Relaxed structures from a DFT study of the reaction O-H* + Ti(NMe2)4 → O-Ti(NMe2)3* + HNMe2 (first ligand exchange) on hydroxylated monoclinic ZrO2(-111), with 4.5 bridging OH per nm²

They can include metastable forms and reference structures, such as a clean host or a free molecule. Learned potentials proposed many of the starting structures, and made any amorphous part.

A slab (C6H29N3O78TiZr36), relaxed in r2SCAN+rVV10 with the first 45 atoms held:
153
Lattice="11.9703 0 0 -4.9808 11.1149 0 0 0 30" pbc="T T F"
H 0.136 2.003 6.001
H 6.455 5.707 6.001
H 0.808 9.414 6
H 7.439 2.71 6.131
H 1.79 6.416 6.131
H -3.862 10.115 6.135
O -0.314 2.757 6.399
O 6.005 6.461 6.4
O 0.357 10.167 6.4
O 7.946 3.331 6.665
O 2.297 7.037 6.664
O -3.355 10.739 6.665
O 10.665 0.424 7.316
O 5.014 4.129 7.315
O -0.636 7.834 7.316
O 4.15 0.677 7.63
O 8.146 0.699 7.563
Zr 9.684 2.355 7.648
O -1.501 4.382 7.631
O 2.496 4.404 7.561
Zr 4.033 6.059 7.648
O -3.154 8.109 7.562
O 4.819 8.087 7.63
Zr -1.617 9.764 7.648
Zr 3.741 2.632 8.046
Zr -1.91 6.337 8.046
Zr 4.411 10.042 8.046
Zr 6.226 0.108 8.101
Zr 0.575 3.813 8.1
Zr 6.894 7.518 8.101
O 1.75 2.014 8.175
O 8.07 5.719 8.178
O 2.42 9.424 8.178
Zr 0.501 0.4 8.405
Zr 6.821 4.106 8.405
Zr 1.17 7.811 8.405
O 5.89 2.14 8.743
O 0.24 5.845 8.743
O 6.559 9.55 8.743
O -0.659 2.231 9.026
O 5.661 5.936 9.027
O 0.01 9.641 9.027
O 8.57 3.07 9.241
O 2.919 6.775 9.241
O -2.731 10.48 9.24
O 3.792 3.004 10.009
O -1.839 6.721 9.981
O 4.463 10.44 9.975
O 6.675 0.221 10.309
O 1.05 3.881 10.341
O 7.345 7.587 10.294
O 0.258 0.331 10.544
O 6.56 4.015 10.543
O 0.91 7.717 10.547
Zr -0.077 5.728 10.85
Zr 6.223 9.443 10.837
Zr 5.543 2.04 10.87
O 4.232 0.465 11.02
O -1.394 4.169 11.016
O 4.917 7.883 11.033
Zr 0.41 9.748 11.14
Zr -0.275 2.333 11.177
Zr 8.623 3.566 11.248
Zr 6.034 6.033 11.155
Zr 2.965 7.277 11.268
Zr -2.678 10.944 11.289
O 9.733 1.755 11.406
O 4.076 5.426 11.408
Zr -2.879 7.565 11.549
O -1.535 9.13 11.462
Zr 8.415 0.173 11.568
Zr 2.796 3.846 11.629
O 2.459 9.311 11.846
O 8.101 5.582 11.874
O 1.803 1.838 11.951
O -4.012 9.386 12.048
O 7.301 2.015 12.142
O 1.656 5.681 12.125
O -1.12 6.562 12.437
O 5.229 10.41 12.394
O 4.575 2.898 12.509
O 0.492 10.36 13.122
O -0.21 2.786 13.21
O 6.063 6.431 13.167
O 8.997 3.683 13.402
O 3.338 7.385 13.385
O -2.413 10.967 13.509
O -3.176 7.461 13.639
O 8.115 0.094 13.689
O 2.443 3.742 13.766
Zr 7.808 5.517 14.021
Zr 1.539 1.729 14.072
O 0.886 7.595 14.131
Zr 2.173 9.257 14.091
Zr 7.888 2.124 14.318
Zr 2.084 5.836 14.3
Zr 5.243 10.679 14.349
O 6.602 3.871 14.362
Zr -1.074 6.995 14.367
O 6.331 8.848 14.37
Zr -3.664 9.393 14.358
Zr 4.575 3.357 14.485
O 0.279 0.154 14.572
Zr 4.95 7.304 14.729
O 9.858 1.567 14.778
Zr -1.316 3.588 14.786
O 4.153 5.28 14.807
Zr -0.576 10.763 14.777
O 0.173 5.242 14.881
O -1.55 8.974 15.011
O 3.427 1.665 15.093
O -2.328 5.503 15.101
O 5.972 1.544 15.228
O 4.004 9.231 15.162
O 1.102 9.944 15.584
O 6.752 6.47 15.688
O 0.434 2.67 15.784
O 2.91 6.916 16.01
O 8.783 3.202 16.06
H 0.9 3.448 16.112
H 7.274 7.231 16.06
O -3.878 8.739 16.318
H 8.392 4.017 16.395
H 2.463 7.675 16.405
H -3.028 8.589 16.742
H 2.762 11.012 16.855
H 2.311 1.073 17.036
Ti 5.365 1.566 16.976
H 2.585 3.043 17.122
N 4.662 3.374 17.149
H 3.08 4.76 17.21
H 5.442 5.331 17.219
N 4.147 0.021 17.257
C 3.305 3.739 17.547
H 6.635 4.063 17.47
H -2.834 10.534 17.612
C 2.767 0.32 17.673
H 8.853 1.043 17.663
C 5.606 4.358 17.683
C 7.945 0.439 17.783
H 0.68 9.769 17.78
H -0.961 9.125 17.881
N 6.812 1.276 18.136
C -0.34 10.013 18.06
H 3.194 3.717 18.64
H 3.141 10.802 18.564
H 2.731 0.671 18.714
H 5.492 4.46 18.769
H -0.388 10.249 19.131
C 6.953 1.906 19.429
H 7.798 2.607 19.444
H 6.051 2.46 19.699
H 7.129 1.151 20.206
